Relaxed crystal structures

TiGa3 (I4/mmm), relaxed in PBEsol:
{"group": "I4/mmm", "cell": {"a": 3.745, "c": 8.677}, "sites": [["Ti", "2a", 0, 0, 0], ["Ga", "2b", 0, 0, 0.5], ["Ga", "4d", 0, 0.5, 0.25]]}
